Relaxed crystal structures

CdZnCr4Se8 (F-43m), relaxed in r2SCAN:
{"group": "F-43m", "cell": {"a": 10.677}, "sites": [["Cd", "4a", 0, 0, 0], ["Zn", "4c", 0.25, 0.25, 0.25], ["Cr", "16e", 0.6247, 0.6247, 0.6247], ["Se", "16e", 0.3845, 0.3845, 0.3845], ["Se", "16e", 0.8605, 0.8605, 0.8605]]}

CdCr2Te4 (Fd-3m), relaxed in r2SCAN:
{"group": "Fd-3m", "origin": 2, "cell": {"a": 11.671}, "sites": [["Cd", "8a", 0.125, 0.125, 0.125], ["Cr", "16d", 0.5, 0.5, 0.5], ["Te", "32e", 0.2639, 0.2639, 0.2639]]}

MgCr2Te4 (Fd-3m), relaxed in r2SCAN:
{"group": "Fd-3m", "origin": 2, "cell": {"a": 11.629}, "sites": [["Mg", "8a", 0.125, 0.125, 0.125], ["Cr", "16d", 0.5, 0.5, 0.5], ["Te", "32e", 0.2627, 0.2627, 0.2627]]}

BaCr2Te4 (P21/m), relaxed in r2SCAN:
{"group": "P2_1/m", "cell": {"a": 7.064, "b": 8.138, "c": 8.323, "beta": 106.55}, "sites": [["Ba", "2e", 0.6885, 0.25, 0.5042], ["Cr", "2a", 0, 0, 0], ["Cr", "2e", 0.5045, 0.25, 0.0002], ["Te", "4f", 0.3959, 0.0001, 0.1853], ["Te", "2e", 0.9016, 0.25, 0.1843], ["Te", "2e", 0.1141, 0.25, 0.8172]]}

RbScCr4Te8 (C2/m), relaxed in r2SCAN:
{"group": "C2/m", "cell": {"a": 20.886, "b": 4.034, "c": 9.806, "beta": 103.51}, "sites": [["Rb", "2a", 0, 0, 0], ["Sc", "2d", 0, 0.5, 0.5], ["Cr", "4i", 0.1599, 0, 0.4834], ["Cr", "4i", 0.7937, 0, 0.1674], ["Te", "4i", 0.5932, 0, 0.322], ["Te", "4i", 0.9214, 0, 0.3298], ["Te", "4i", 0.2621, 0, 0.3472], ["Te", "4i", 0.6736, 0, -0.0081]]}

RbCr5Te8 (C2/m), relaxed in r2SCAN:
{"group": "C2/m", "cell": {"a": 20.623, "b": 4.013, "c": 9.755, "beta": 104.9}, "sites": [["Rb", "2a", 0, 0, 0], ["Cr", "2d", 0, 0.5, 0.5], ["Cr", "4i", 0.159, 0, 0.4813], ["Cr", "4i", 0.7957, 0, 0.1692], ["Te", "4i", 0.5865, 0, 0.3273], ["Te", "4i", 0.9256, 0, 0.3452], ["Te", "4i", 0.2612, 0, 0.3437], ["Te", "4i", 0.6711, 0, -0.0101]]}

CaCdCr4Te8 (F-43m), relaxed in r2SCAN:
{"group": "F-43m", "cell": {"a": 11.848}, "sites": [["Ca", "4a", 0, 0, 0], ["Cd", "4c", 0.25, 0.25, 0.25], ["Cr", "16e", 0.6255, 0.6255, 0.6255], ["Te", "16e", 0.3893, 0.3893, 0.3893], ["Te", "16e", 0.8572, 0.8572, 0.8572]]}

CaCr2Te4 (Imma), relaxed in r2SCAN:
{"group": "Imma", "cell": {"a": 8.234, "b": 8.381, "c": 11.587}, "sites": [["Ca", "4a", 0, 0, 0], ["Cr", "4b", 0, 0, 0.5], ["Cr", "4d", 0.25, 0.25, 0.75], ["Te", "8h", 0, -0.0231, 0.2629], ["Te", "8i", 0.2776, 0.25, -0.009]]}

NaInCr4Te8 (F-43m), relaxed in r2SCAN:
{"group": "F-43m", "cell": {"a": 11.786}, "sites": [["Na", "4a", 0, 0, 0], ["In", "4c", 0.25, 0.25, 0.25], ["Cr", "16e", 0.6291, 0.6291, 0.6291], ["Te", "16e", 0.3891, 0.3891, 0.3891], ["Te", "16e", 0.8586, 0.8586, 0.8586]]}
